Relaxed structures from a DFT study of these cases:
- tricarbonyl(trimethylenemethane)ruthenium adsorbed on a full inhibitor layer of trichloro(propyl)silane (bound by Si(nPr)Cl3 + H* → SiC3H7Cl2* + HCl; 2.6 per nm²) on amorphous Si3N4 with 4.3 NH2 and 4.3 NH per nm²
- the reaction Ru(tmm)(CO)3 → Ru(tmm)(CO)2* + CO (Ru(tmm)(CO)3 = tricarbonyl(trimethylenemethane)ruthenium) at a full inhibitor layer of trichloro(propyl)silane (bound by Si(nPr)Cl3 + H* → SiC3H7Cl2* + HCl; 2.6 per nm²) on amorphous Si3N4 with 4.3 NH2 and 4.3 NH per nm²
- the reaction N-H* + Ru(tmm)(CO)3 → N-Ru(CO)3(tmm·H)* (Ru(tmm)(CO)3 = tricarbonyl(trimethylenemethane)ruthenium) at a full inhibitor layer of trichloro(propyl)silane (bound by Si(nPr)Cl3 + H* → SiC3H7Cl2* + HCl; 2.6 per nm²) on amorphous Si3N4 with 4.3 NH2 and 4.3 NH per nm²
- tricarbonyl(trimethylenemethane)ruthenium adsorbed on a full inhibitor layer of trichloro(propyl)silane (bound by Si(nPr)Cl3 + H* → SiC3H7Cl2* + HCl; 2.6 per nm²), less one molecule per cell, on amorphous Si3N4 with 4.3 NH2 and 4.3 NH per nm²
- the reaction N-H* + Ru(tmm)(CO)3 → N-Ru(CO)3(tmm·H)* (Ru(tmm)(CO)3 = tricarbonyl(trimethylenemethane)ruthenium) at a full inhibitor layer of trichloro(propyl)silane (bound by Si(nPr)Cl3 + H* → SiC3H7Cl2* + HCl; 2.6 per nm²), less one molecule per cell, on amorphous Si3N4 with 4.3 NH2 and 4.3 NH per nm²
- the reaction Ru(tmm)(CO)3 → Ru(tmm)(CO)2* + CO (Ru(tmm)(CO)3 = tricarbonyl(trimethylenemethane)ruthenium) at a full inhibitor layer of trichloro(propyl)silane (bound by Si(nPr)Cl3 + H* → SiC3H7Cl2* + HCl; 2.6 per nm²), less one molecule per cell, on amorphous Si3N4 with 4.3 NH2 and 4.3 NH per nm²

They can include metastable forms and reference structures, such as a clean host or a free molecule. Learned potentials proposed many of the starting structures, and made any amorphous part.

A slab (C16Cl6H52N46O3RuSi34), relaxed in r2SCAN+rVV10 with the first 39 atoms held:
158
Lattice="10.7284 0 0 0.5929 10.8538 0 0 0 30" pbc="T T F"
H 2.188 4.547 6
H 5.754 2.33 6.18
H 10.494 4.261 6.169
H 3.997 7.335 6.398
H 6.981 8.052 6.418
H 3.483 2.948 6.589
H 6.258 10.457 6.727
H 5.228 4.859 6.786
Si 1.007 4.577 6.898
H 1.956 8.568 7.009
H 10.335 1.802 7.178
N 3.734 6.919 7.282
Si 5.192 1.868 7.478
N 3.711 2.662 7.536
N 8.811 6.255 7.483
H 2.967 10.382 7.474
N 5.474 0.144 7.553
H 8.732 0.884 7.606
H 11.187 8.916 7.608
N 0.959 6.191 7.706
Si 7.428 7.49 7.714
N 8.138 0.096 7.828
Si 4.791 5.75 7.882
Si 2.231 7.385 7.867
N 10.335 8.554 8.019
N 1.193 3.546 8.275
Si 10.277 6.88 8.401
N 3.258 10.443 8.433
Si 10.619 2.415 8.501
N 6.178 6.616 8.522
Si 6.697 0.455 8.707
N 6.376 2.136 8.839
Si 2.889 3.427 8.774
Si 9.291 9.658 8.783
Si 8.696 4.95 8.914
N 7.897 8.588 8.904
N 9.094 3.269 8.985
N 3.942 4.813 9.137
N 2.371 7.853 9.543
Si 2.272 0.799 9.616
N 0.552 1.148 9.558
Si 3.487 9.259 9.63
Si 7.491 3.032 9.848
N 9.785 5.975 9.793
N 7.276 4.745 9.894
N 3.088 2.268 10.001
N 4.983 8.628 9.997
Si 6.637 8.923 10.042
Si 6.427 6.205 10.22
N 7.106 10.535 10.34
N 9.651 10.544 10.297
Si 3.929 5.086 10.825
N 3.431 10.559 10.806
Si 10.535 0.278 10.886
Si 1.972 7.05 11.092
N 7.024 7.605 11.131
N 5.009 6.286 11.223
N 2.306 5.332 11.285
N 7.767 2.476 11.478
Si 10.008 5.751 11.454
N 0.974 9.666 11.546
Si 8.436 10.337 11.488
Si 3.658 2.459 11.628
N 4.659 3.797 11.634
Si 4.71 7.939 11.616
N 0.387 7.04 11.75
N 10.499 4.125 11.822
N 3.032 7.996 12.112
N 4.739 1.268 12.22
N 10.495 1.347 12.272
Si 9.437 2.759 12.293
N 8.994 8.868 12.326
Si 4.373 10.711 12.266
Si 1.427 4.258 12.392
Si 10.652 8.572 12.36
H 5.008 4.07 12.549
N 8.699 6.041 12.539
Si 6.444 1.742 12.551
N 2.23 2.722 12.583
Si 7.932 7.547 12.569
N 5.241 9.276 12.59
Si 2.157 9.374 12.772
N 7.351 0.336 12.866
Si 1.293 1.421 13.269
H 8.612 5.39 13.312
N 2.915 10.825 13.296
H 5.799 9.193 13.426
N 0.887 8.766 13.837
H 8.119 10.801 13.778
N 9.049 3.187 13.924
N 6.265 2.69 13.988
N 1.31 4.866 14.009
H 7.072 3.312 14.116
H 0.841 5.756 14.138
N 7.225 7.84 14.147
H 9.796 3.724 14.352
H 2.174 4.895 14.538
Cl 4.575 6.363 14.533
H 8.828 2.427 14.557
H 7.75 8.603 14.572
N 0.999 1.838 14.898
H 0.915 2.832 15.074
H 3.461 3.262 15.25
Si 6.363 6.991 15.346
Cl 4.952 0.222 15.4
H 0.293 1.337 15.418
Si 5.583 2.195 15.471
Si 0.599 8.905 15.471
Cl 9.839 10.356 15.807
Cl 7.387 5.292 15.895
H 2.608 10.15 15.972
C 4.19 3.234 16.071
H 4.604 4.244 16.155
Cl 10.458 7.174 16.217
H 2.731 8.467 16.469
C 2.072 9.347 16.494
H 5.293 8.74 16.649
O 10.125 3.655 16.797
Cl 7.051 2.117 16.939
C 5.989 7.93 16.891
H 7.785 9.131 16.972
H 2.862 1.971 17.19
H 1.94 4.337 17.152
C 3.496 2.843 17.375
H 5.436 7.233 17.534
C 7.211 8.476 17.633
C 9.799 3.841 17.878
C 2.658 4.001 17.905
H 7.88 7.65 17.894
C 1.778 9.747 17.943
H 1.199 10.678 17.943
H 4.236 2.551 18.128
H 3.296 4.854 18.156
H 3.706 10.678 18.287
H 1.146 8.993 18.422
H 6.214 10.119 18.631
H 2.097 3.726 18.801
H 3.615 8.999 18.815
C 3.054 9.934 18.753
C 6.832 9.255 18.886
O 6.505 5.23 19.244
H 8.982 1.257 19.301
C 7.562 4.816 19.394
H 7.723 9.62 19.403
H 6.268 8.63 19.582
Ru 9.296 4.065 19.701
H 0.535 1.998 19.84
H 2.838 10.262 19.772
C 8.609 1.956 20.041
C 10.229 5.717 19.961
O 10.805 6.692 20.125
H 7.554 1.878 20.276
C 10.843 2.689 20.562
C 9.508 2.471 21.024
H 0.823 3.181 21.218
C 8.977 3.51 21.852
H 7.935 3.463 22.143
H 9.641 4.019 22.539

A slab (C16Cl6H52N46O3RuSi34), relaxed in r2SCAN+rVV10 with the first 39 atoms held:
158
Lattice="10.7284 0 0 0.5929 10.8538 0 0 0 30" pbc="T T F"
H 2.188 4.547 6
H 5.754 2.33 6.18
H 10.494 4.261 6.169
H 3.997 7.335 6.398
H 6.981 8.052 6.418
H 3.483 2.948 6.589
H 6.258 10.457 6.727
H 5.228 4.859 6.786
Si 1.007 4.577 6.898
H 1.956 8.568 7.009
H 10.335 1.802 7.178
N 3.734 6.919 7.282
Si 5.192 1.868 7.478
N 3.711 2.662 7.536
N 8.811 6.255 7.483
H 2.967 10.382 7.474
N 5.474 0.144 7.553
H 8.732 0.884 7.606
H 11.187 8.916 7.608
N 0.959 6.191 7.706
Si 7.428 7.49 7.714
N 8.138 0.096 7.828
Si 4.791 5.75 7.882
Si 2.231 7.385 7.867
N 10.335 8.554 8.019
N 1.193 3.546 8.275
Si 10.277 6.88 8.401
N 3.258 10.443 8.433
Si 10.619 2.415 8.501
N 6.178 6.616 8.522
Si 6.697 0.455 8.707
N 6.376 2.136 8.839
Si 2.889 3.427 8.774
Si 9.291 9.658 8.783
Si 8.696 4.95 8.914
N 7.897 8.588 8.904
N 9.094 3.269 8.985
N 3.942 4.813 9.137
N 2.371 7.853 9.543
Si 2.27 0.796 9.615
N 0.55 1.15 9.563
Si 3.488 9.257 9.628
Si 7.49 3.033 9.845
N 9.789 5.97 9.795
N 7.273 4.745 9.89
N 3.089 2.263 9.993
N 4.981 8.62 9.998
Si 6.634 8.92 10.04
Si 6.426 6.204 10.222
N 7.101 10.534 10.34
N 9.645 10.55 10.293
Si 3.926 5.087 10.827
N 3.429 10.555 10.803
Si 10.525 0.278 10.882
Si 1.975 7.05 11.088
N 7.023 7.605 11.128
N 5.012 6.28 11.239
N 2.299 5.334 11.269
N 7.76 2.484 11.478
Si 10.022 5.743 11.46
N 0.979 9.673 11.546
Si 8.43 10.335 11.486
Si 3.649 2.451 11.621
N 4.642 3.795 11.641
Si 4.712 7.935 11.624
N 0.394 7.042 11.748
N 10.516 4.116 11.834
N 3.033 7.994 12.117
N 4.739 1.263 12.198
N 10.459 1.343 12.275
Si 9.425 2.779 12.289
N 9.007 8.869 12.297
Si 4.376 10.707 12.259
Si 1.461 4.265 12.406
Si 10.658 8.572 12.35
Si 6.431 1.743 12.536
N 8.701 6.034 12.53
N 2.214 2.692 12.565
H 4.965 4.07 12.564
Si 7.949 7.546 12.555
N 5.234 9.274 12.597
Si 2.16 9.375 12.775
N 7.298 0.308 12.866
Si 1.258 1.405 13.227
H 8.653 5.408 13.328
N 2.917 10.832 13.291
H 5.861 9.218 13.385
H 7.672 0.069 13.772
N 0.881 8.771 13.837
N 9.017 3.209 13.913
N 6.237 2.712 13.96
N 1.586 4.984 13.958
H 6.976 3.413 14.056
H 1.319 5.953 14.071
N 7.288 7.896 14.13
H 9.813 3.608 14.399
H 8.646 2.485 14.517
H 7.804 8.708 14.464
H 1.279 4.435 14.75
N 0.825 1.863 14.823
Cl 4.575 6.703 14.909
H 10.729 1.454 15.239
H 3.559 3.619 15.312
Cl 4.768 0.369 15.405
H 1.587 1.839 15.49
Si 5.56 2.277 15.463
Si 6.506 7.171 15.454
Si 0.589 8.886 15.473
Cl 9.781 10.288 15.848
Cl 7.384 5.36 15.915
H 2.64 10.08 15.908
C 4.285 3.432 16.116
H 4.808 4.385 16.247
Cl 10.479 7.144 16.222
H 2.696 8.429 16.496
C 2.073 9.334 16.479
O 10.226 3.864 16.764
H 7.359 9.018 16.754
Cl 7.083 2.085 16.868
C 6.564 8.285 16.939
H 5.632 8.86 16.961
H 2.083 4.631 17.213
H 2.916 2.213 17.271
C 3.58 3.072 17.425
C 9.887 3.806 17.856
C 1.815 9.822 17.905
H 1.296 10.786 17.863
C 2.791 4.263 17.96
H 4.315 2.754 18.172
H 3.468 5.086 18.202
H 3.802 10.643 18.203
H 7.7 7.002 18.252
C 6.799 7.621 18.298
H 1.137 9.136 18.423
H 5.974 6.938 18.527
C 3.107 9.962 18.701
H 9.43 0.919 18.848
H 3.605 8.993 18.795
H 2.229 4.011 18.861
H 7.806 9.303 19.211
C 6.949 8.654 19.408
H 0.894 1.868 19.473
C 7.566 4.173 19.523
O 6.453 4.429 19.453
H 6.063 9.288 19.48
C 9 1.441 19.695
Ru 9.401 3.649 19.693
H 2.92 10.34 19.708
H 7.973 1.191 19.932
C 10.099 5.357 20.205
C 0.411 2.373 20.301
H 7.104 8.176 20.377
O 10.53 6.37 20.517
C 9.859 1.906 20.737
H 1.071 2.839 21.023
C 9.228 2.719 21.729
H 8.211 2.486 22.022
H 9.844 3.196 22.481

A slab (C16Cl6H52N46O3RuSi34), relaxed in r2SCAN+rVV10 with the first 39 atoms held:
158
Lattice="10.7284 0 0 0.5929 10.8538 0 0 0 30" pbc="T T F"
H 2.188 4.547 6
H 5.754 2.33 6.18
H 10.494 4.261 6.169
H 3.997 7.335 6.398
H 6.981 8.052 6.418
H 3.483 2.948 6.589
H 6.258 10.457 6.727
H 5.228 4.859 6.786
Si 1.007 4.577 6.898
H 1.956 8.568 7.009
H 10.335 1.802 7.178
N 3.734 6.919 7.282
Si 5.192 1.868 7.478
N 3.711 2.662 7.536
N 8.811 6.255 7.483
H 2.967 10.382 7.474
N 5.474 0.144 7.553
H 8.732 0.884 7.606
H 11.187 8.916 7.608
N 0.959 6.191 7.706
Si 7.428 7.49 7.714
N 8.138 0.096 7.828
Si 4.791 5.75 7.882
Si 2.231 7.385 7.867
N 10.335 8.554 8.019
N 1.193 3.546 8.275
Si 10.277 6.88 8.401
N 3.258 10.443 8.433
Si 10.619 2.415 8.501
N 6.178 6.616 8.522
Si 6.697 0.455 8.707
N 6.376 2.136 8.839
Si 2.889 3.427 8.774
Si 9.291 9.658 8.783
Si 8.696 4.95 8.914
N 7.897 8.588 8.904
N 9.094 3.269 8.985
N 3.942 4.813 9.137
N 2.371 7.853 9.543
Si 2.272 0.799 9.616
N 0.551 1.149 9.559
Si 3.487 9.259 9.63
Si 7.492 3.032 9.849
N 9.784 5.975 9.793
N 7.276 4.745 9.894
N 3.088 2.268 10.001
N 4.982 8.626 9.995
Si 6.636 8.923 10.041
Si 6.427 6.206 10.22
N 7.105 10.535 10.34
N 9.65 10.544 10.296
Si 3.931 5.085 10.825
N 3.431 10.559 10.806
Si 10.533 0.279 10.886
Si 1.974 7.049 11.09
N 7.023 7.606 11.131
N 5.01 6.285 11.224
N 2.307 5.331 11.285
N 7.767 2.479 11.482
Si 10.009 5.751 11.454
N 0.975 9.666 11.542
Si 8.435 10.331 11.486
Si 3.658 2.458 11.628
N 4.66 3.796 11.635
Si 4.71 7.938 11.616
N 0.389 7.038 11.749
N 10.5 4.125 11.821
N 3.032 7.996 12.11
N 4.738 1.267 12.218
N 10.491 1.346 12.274
Si 9.438 2.762 12.295
N 8.999 8.865 12.32
Si 4.372 10.711 12.267
Si 1.428 4.258 12.392
Si 10.655 8.57 12.357
H 5.007 4.07 12.55
N 8.699 6.04 12.538
Si 6.443 1.736 12.551
N 2.229 2.721 12.583
Si 7.935 7.548 12.568
N 5.234 9.275 12.592
Si 2.157 9.375 12.769
N 7.328 0.314 12.864
Si 1.292 1.421 13.272
H 8.612 5.39 13.312
N 2.913 10.826 13.296
H 5.824 9.204 13.407
H 7.613 0.003 13.779
N 0.887 8.766 13.832
N 9.055 3.191 13.926
N 6.273 2.678 13.991
N 1.311 4.864 14.009
H 7.072 3.31 14.114
H 0.847 5.757 14.137
N 7.224 7.846 14.14
H 9.806 3.728 14.35
H 2.174 4.887 14.54
Cl 4.561 6.379 14.543
H 8.834 2.435 14.565
H 7.717 8.636 14.554
N 0.999 1.839 14.901
H 0.907 2.832 15.08
H 3.483 3.276 15.258
Si 6.364 6.992 15.336
Cl 4.944 0.222 15.403
H 0.305 1.328 15.43
Si 5.593 2.188 15.477
Si 0.605 8.891 15.469
Cl 7.386 5.28 15.845
Cl 9.851 10.344 15.823
H 2.626 10.117 15.965
C 4.209 3.237 16.082
H 4.627 4.244 16.179
Cl 10.459 7.156 16.197
H 2.741 8.428 16.439
C 2.089 9.312 16.484
H 5.352 8.753 16.674
Cl 7.068 2.096 16.939
O 10.091 3.674 16.895
C 6.013 7.91 16.899
H 7.842 9.055 17.042
H 1.911 4.283 17.12
H 2.898 1.948 17.191
C 3.506 2.838 17.378
H 5.426 7.218 17.517
C 7.249 8.384 17.668
C 2.628 3.976 17.886
C 9.69 3.953 17.931
H 7.896 7.527 17.885
C 1.815 9.698 17.94
H 1.241 10.63 17.959
H 4.243 2.571 18.144
H 3.238 4.848 18.139
H 3.753 10.614 18.266
H 1.186 8.94 18.418
C 3.104 9.871 18.735
H 2.063 3.693 18.776
H 3.66 8.932 18.781
H 6.29 9.993 18.756
O 6.18 5.096 19.031
C 6.89 9.103 18.961
C 7.274 4.831 19.244
H 7.789 9.416 19.497
H 9.046 1.466 19.585
H 6.31 8.454 19.623
Ru 9.06 4.317 19.696
C 9.785 6.085 19.834
H 2.903 10.191 19.759
O 10.223 7.137 19.944
C 8.564 2.196 20.224
H 0.479 2.488 20.156
H 7.511 2.032 20.419
C 10.682 3.205 20.775
C 9.348 2.897 21.191
H 0.57 3.83 21.409
C 8.668 3.955 21.874
H 7.621 3.828 22.117
H 9.236 4.599 22.534

A slab (C9Cl6H46N46Si34), relaxed in r2SCAN+rVV10 with the first 39 atoms held:
141
Lattice="10.7284 0 0 0.5929 10.8538 0 0 0 27.5" pbc="T T F"
H 2.188 4.547 6
H 5.754 2.33 6.18
H 10.494 4.261 6.169
H 3.997 7.335 6.398
H 6.981 8.052 6.417
H 3.483 2.948 6.589
H 6.258 10.457 6.727
H 5.228 4.859 6.786
Si 1.007 4.577 6.898
H 1.956 8.568 7.009
H 10.335 1.802 7.178
N 3.734 6.919 7.282
Si 5.192 1.868 7.478
N 3.711 2.662 7.536
N 8.811 6.255 7.483
H 2.967 10.382 7.474
N 5.474 0.144 7.553
H 8.732 0.884 7.605
H 11.187 8.916 7.608
N 0.959 6.191 7.706
Si 7.428 7.49 7.714
N 8.138 0.096 7.828
Si 4.791 5.75 7.882
Si 2.231 7.385 7.867
N 10.335 8.554 8.019
N 1.193 3.546 8.275
Si 10.277 6.88 8.401
N 3.258 10.443 8.433
Si 10.619 2.415 8.501
N 6.178 6.616 8.522
Si 6.697 0.455 8.707
N 6.376 2.136 8.839
Si 2.889 3.427 8.774
Si 9.291 9.658 8.783
Si 8.696 4.95 8.914
N 7.897 8.588 8.904
N 9.094 3.269 8.985
N 3.942 4.813 9.137
N 2.371 7.853 9.543
Si 2.272 0.799 9.616
N 0.552 1.148 9.557
Si 3.487 9.259 9.63
Si 7.492 3.032 9.847
N 9.785 5.974 9.792
N 7.276 4.745 9.893
N 3.087 2.268 10.003
N 4.984 8.629 9.997
Si 6.638 8.922 10.042
Si 6.427 6.205 10.219
N 7.105 10.535 10.34
N 9.649 10.545 10.299
Si 3.929 5.086 10.825
N 3.432 10.56 10.807
Si 10.533 0.279 10.884
Si 1.972 7.052 11.092
N 7.025 7.603 11.128
N 5.008 6.286 11.221
N 2.306 5.333 11.287
N 7.768 2.479 11.479
Si 10.009 5.751 11.453
N 0.974 9.667 11.542
Si 8.434 10.341 11.489
Si 3.659 2.459 11.629
N 4.659 3.798 11.635
Si 4.71 7.939 11.614
N 0.385 7.042 11.748
N 10.501 4.125 11.821
N 3.033 7.997 12.113
N 4.74 1.269 12.223
N 10.495 1.349 12.27
Si 9.438 2.761 12.293
N 8.989 8.87 12.329
Si 4.375 10.712 12.268
Si 1.428 4.258 12.392
Si 10.649 8.575 12.358
N 8.699 6.038 12.535
Si 6.446 1.75 12.555
N 2.231 2.723 12.585
H 5.005 4.072 12.55
Si 7.93 7.543 12.568
N 5.245 9.276 12.589
Si 2.156 9.375 12.769
N 7.365 0.351 12.869
Si 1.291 1.421 13.268
H 8.613 5.387 13.308
N 2.915 10.826 13.298
H 5.777 9.181 13.44
N 0.887 8.768 13.83
H 8.067 10.774 13.773
N 9.051 3.197 13.924
N 6.264 2.708 13.988
N 1.307 4.864 14.012
H 7.066 3.336 14.109
H 0.849 5.76 14.136
N 7.216 7.817 14.146
H 9.805 3.73 14.345
H 2.171 4.885 14.542
Cl 4.602 6.267 14.522
H 8.82 2.44 14.557
H 7.745 8.573 14.581
N 0.988 1.839 14.895
H 0.91 2.835 15.067
H 3.472 3.223 15.268
Si 6.359 6.965 15.348
Cl 5.035 0.2 15.376
H 0.287 1.332 15.418
Si 5.615 2.191 15.48
Si 0.591 8.898 15.464
Cl 9.853 10.364 15.802
Cl 7.398 5.303 15.975
H 2.623 10.1 15.991
C 4.168 3.141 16.114
Cl 10.42 7.174 16.178
H 4.524 4.155 16.329
H 2.708 8.407 16.464
C 2.068 9.3 16.498
H 5.215 8.719 16.584
Cl 7.106 2.13 16.922
C 5.945 7.949 16.855
H 7.691 9.221 16.857
H 2.96 1.622 17.024
H 1.665 3.78 17.1
C 3.442 2.555 17.325
H 5.424 7.262 17.534
C 7.154 8.576 17.556
H 7.857 7.79 17.845
C 2.393 3.515 17.872
C 1.767 9.683 17.95
H 1.227 10.635 17.963
H 4.161 2.307 18.113
H 2.854 4.444 18.22
H 3.723 10.526 18.349
H 1.096 8.945 18.401
H 6.12 10.235 18.486
H 1.847 3.077 18.711
H 3.558 8.842 18.836
C 6.766 9.403 18.774
C 3.034 9.799 18.786
H 7.65 9.82 19.259
H 6.229 8.798 19.509
H 2.814 10.115 19.808

A slab (C9Cl6H46N46Si34), relaxed in r2SCAN+rVV10 with the first 39 atoms held:
141
Lattice="10.7284 0 0 0.5929 10.8538 0 0 0 27.5" pbc="T T F"
H 2.188 4.547 6
H 5.754 2.33 6.18
H 10.494 4.261 6.169
H 3.997 7.335 6.398
H 6.981 8.052 6.417
H 3.483 2.948 6.589
H 6.258 10.457 6.727
H 5.228 4.859 6.786
Si 1.007 4.577 6.898
H 1.956 8.568 7.009
H 10.335 1.802 7.178
N 3.734 6.919 7.282
Si 5.192 1.868 7.478
N 3.711 2.662 7.536
N 8.811 6.255 7.483
H 2.967 10.382 7.474
N 5.474 0.144 7.553
H 8.732 0.884 7.605
H 11.187 8.916 7.608
N 0.959 6.191 7.706
Si 7.428 7.49 7.714
N 8.138 0.096 7.828
Si 4.791 5.75 7.882
Si 2.231 7.385 7.867
N 10.335 8.554 8.019
N 1.193 3.546 8.275
Si 10.277 6.88 8.401
N 3.258 10.443 8.433
Si 10.619 2.415 8.501
N 6.178 6.616 8.522
Si 6.697 0.455 8.707
N 6.376 2.136 8.839
Si 2.889 3.427 8.774
Si 9.291 9.658 8.783
Si 8.696 4.95 8.914
N 7.897 8.588 8.904
N 9.094 3.269 8.985
N 3.942 4.813 9.137
N 2.371 7.853 9.543
Si 2.271 0.797 9.616
N 0.55 1.149 9.56
Si 3.488 9.258 9.63
Si 7.489 3.034 9.844
N 9.788 5.97 9.794
N 7.274 4.745 9.89
N 3.09 2.265 9.997
N 4.984 8.629 9.998
Si 6.638 8.922 10.042
Si 6.426 6.205 10.219
N 7.104 10.535 10.341
N 9.645 10.542 10.299
Si 3.924 5.089 10.824
N 3.428 10.558 10.808
Si 10.526 0.279 10.882
Si 1.972 7.055 11.088
N 7.023 7.605 11.132
N 5.008 6.286 11.22
N 2.297 5.339 11.268
N 7.759 2.483 11.477
Si 10.019 5.746 11.459
Si 8.43 10.342 11.493
Si 3.651 2.455 11.627
N 4.642 3.801 11.644
Si 4.713 7.937 11.618
N 0.975 9.675 11.55
N 0.388 7.048 11.745
N 10.515 4.118 11.831
N 3.034 8 12.111
N 4.74 1.268 12.215
N 10.468 1.348 12.269
Si 9.427 2.777 12.287
N 8.991 8.873 12.332
Si 4.377 10.711 12.264
Si 1.458 4.269 12.403
Si 10.651 8.576 12.359
N 8.7 6.034 12.532
Si 6.437 1.755 12.551
N 2.216 2.699 12.571
H 4.959 4.081 12.568
Si 7.935 7.54 12.569
N 5.24 9.275 12.597
Si 2.161 9.378 12.773
N 7.349 0.352 12.871
Si 1.258 1.412 13.228
H 8.655 5.403 13.327
N 2.92 10.836 13.3
H 5.817 9.192 13.42
N 0.893 8.762 13.832
H 8.079 10.789 13.778
N 9.021 3.203 13.913
N 6.242 2.723 13.98
N 1.581 4.989 13.952
H 6.99 3.414 14.076
H 1.305 5.954 14.077
N 7.226 7.822 14.147
H 9.827 3.592 14.392
H 8.662 2.463 14.505
Cl 4.613 6.254 14.531
H 7.783 8.552 14.589
N 0.811 1.879 14.824
H 1.316 4.43 14.752
H 10.732 1.419 15.224
H 3.586 3.403 15.251
Si 6.353 6.972 15.342
Cl 5.006 0.247 15.4
H 1.572 1.832 15.491
Si 5.634 2.224 15.494
Si 0.589 8.874 15.464
Cl 9.839 10.326 15.815
Cl 7.403 5.319 15.996
H 2.64 10.043 15.984
C 4.199 3.2 16.141
Cl 10.426 7.141 16.164
H 4.581 4.178 16.452
H 2.691 8.36 16.48
C 2.066 9.264 16.503
H 5.209 8.728 16.581
C 5.942 7.96 16.85
Cl 7.194 2.122 16.863
H 7.658 9.266 16.865
H 3.007 1.59 16.963
C 3.344 2.591 17.258
H 2.442 3.202 17.37
H 5.423 7.269 17.527
C 7.147 8.589 17.553
H 7.872 7.81 17.808
C 1.774 9.671 17.949
H 1.229 10.62 17.952
H 3.732 10.52 18.321
H 1.106 8.938 18.414
H 4.897 1.805 18.563
C 4.053 2.495 18.603
H 6.087 10.19 18.552
H 3.57 8.846 18.837
C 6.762 9.37 18.803
C 3.045 9.802 18.775
H 4.444 3.47 18.907
H 7.644 9.798 19.283
H 3.371 2.147 19.38
H 6.256 8.729 19.529
H 2.833 10.136 19.793

A slab (C16Cl6H52N46O3RuSi34), relaxed in r2SCAN+rVV10 with the first 39 atoms held:
158
Lattice="10.7284 0 0 0.5929 10.8538 0 0 0 30" pbc="T T F"
H 2.188 4.547 6
H 5.754 2.33 6.18
H 10.494 4.261 6.169
H 3.997 7.335 6.398
H 6.981 8.052 6.417
H 3.483 2.948 6.589
H 6.258 10.457 6.727
H 5.228 4.859 6.786
Si 1.007 4.577 6.898
H 1.956 8.568 7.009
H 10.335 1.802 7.178
N 3.734 6.919 7.282
Si 5.192 1.868 7.478
N 3.711 2.662 7.536
N 8.811 6.255 7.483
H 2.967 10.382 7.474
N 5.474 0.144 7.553
H 8.732 0.884 7.606
H 11.187 8.916 7.608
N 0.959 6.191 7.706
Si 7.428 7.49 7.714
N 8.138 0.096 7.828
Si 4.791 5.75 7.882
Si 2.231 7.385 7.867
N 10.335 8.554 8.019
N 1.193 3.546 8.275
Si 10.277 6.88 8.401
N 3.258 10.443 8.433
Si 10.619 2.415 8.501
N 6.178 6.616 8.522
Si 6.697 0.455 8.707
N 6.376 2.136 8.839
Si 2.889 3.427 8.774
Si 9.291 9.658 8.783
Si 8.696 4.95 8.914
N 7.897 8.588 8.904
N 9.094 3.269 8.985
N 3.942 4.813 9.137
N 2.371 7.853 9.543
Si 2.267 0.797 9.621
N 0.547 1.153 9.57
Si 3.484 9.26 9.635
Si 7.491 3.032 9.844
N 9.785 5.974 9.785
N 7.275 4.744 9.892
N 3.082 2.269 10.004
N 4.983 8.633 9.996
Si 6.637 8.927 10.039
Si 6.428 6.205 10.218
N 7.11 10.536 10.342
N 9.652 10.543 10.304
Si 3.933 5.08 10.824
N 3.421 10.56 10.818
Si 10.531 0.281 10.899
Si 1.979 7.045 11.088
N 7.012 7.611 11.131
N 5.011 6.281 11.219
N 2.308 5.323 11.274
Si 10.014 5.748 11.441
N 7.763 2.472 11.473
Si 8.436 10.336 11.496
Si 3.657 2.445 11.63
N 4.649 3.791 11.644
Si 4.723 7.937 11.614
N 0.978 9.675 11.56
N 0.39 7.036 11.731
N 10.509 4.114 11.785
N 3.043 7.993 12.103
N 4.743 1.256 12.205
N 10.481 1.35 12.298
Si 9.427 2.774 12.282
N 8.997 8.862 12.329
Si 4.37 10.709 12.278
Si 1.429 4.234 12.357
Si 10.66 8.564 12.356
N 8.699 6.031 12.511
Si 6.439 1.745 12.552
N 2.226 2.692 12.596
H 4.97 4.065 12.568
Si 7.934 7.537 12.562
N 5.231 9.274 12.604
Si 2.163 9.361 12.783
N 7.355 0.345 12.877
Si 1.28 1.404 13.291
H 8.599 5.364 13.27
N 2.909 10.826 13.329
H 5.819 9.196 13.42
N 0.919 8.708 13.814
H 8.106 10.792 13.786
N 9.037 3.303 13.873
N 6.231 2.735 13.966
H 6.897 3.508 13.996
N 1.334 4.815 13.981
H 0.93 5.731 14.134
N 7.198 7.803 14.126
H 9.779 3.851 14.294
H 2.209 4.759 14.489
Cl 4.582 6.215 14.509
H 8.659 2.67 14.565
H 7.745 8.532 14.586
N 0.787 1.883 14.931
H 0.724 2.905 14.88
H 10.566 1.543 15.075
Si 6.337 6.945 15.321
Cl 5.013 0.301 15.379
Si 0.569 8.61 15.439
Si 5.863 2.18 15.542
Cl 10.189 6.898 15.804
Cl 9.909 10.099 15.817
Cl 7.38 5.263 15.907
H 2.656 7.786 16.175
H 3.745 2.895 16.334
H 4.863 4.234 16.394
H 1.636 4.838 16.421
H 2.579 9.511 16.488
Cl 7.625 1.817 16.576
C 4.764 3.175 16.632
H 9.961 4.289 16.576
C 2.013 8.578 16.587
H 5.139 8.623 16.625
H 7.463 9.46 16.731
C 5.957 7.925 16.834
Ru 0.98 2.153 17.386
C 1.799 4.308 17.35
C 7.162 8.668 17.419
C 10.166 3.788 17.515
H 8.018 7.99 17.499
H 5.564 7.209 17.566
C 2.437 1.024 17.752
H 2.762 4.44 17.823
O 3.242 0.297 18.146
C 10.512 0.905 18.09
C 4.96 2.935 18.144
H 9.3 3.521 18.107
H 0.971 7.434 18.092
C 1.681 8.265 18.052
C 0.671 4.05 18.173
H 5.335 1.925 18.33
H 6.884 3.925 18.403
H 3.374 6.988 18.473
H 1.175 9.121 18.504
H 3.981 2.967 18.627
H 5.497 4.969 18.675
H 6.037 9.995 18.707
O 9.793 0.313 18.771
C 5.875 3.951 18.811
C 6.865 9.287 18.777
C 2.909 7.893 18.873
H 3.653 8.69 18.865
H 7.739 9.819 19.158
C 0.939 3.174 19.284
C 8.794 6.27 19.426
H 6.587 8.518 19.504
H 1.904 3.243 19.774
H 10.844 2.88 19.926
H 5.942 3.762 19.884
O 9.748 6.689 19.855
H 2.635 7.693 19.911
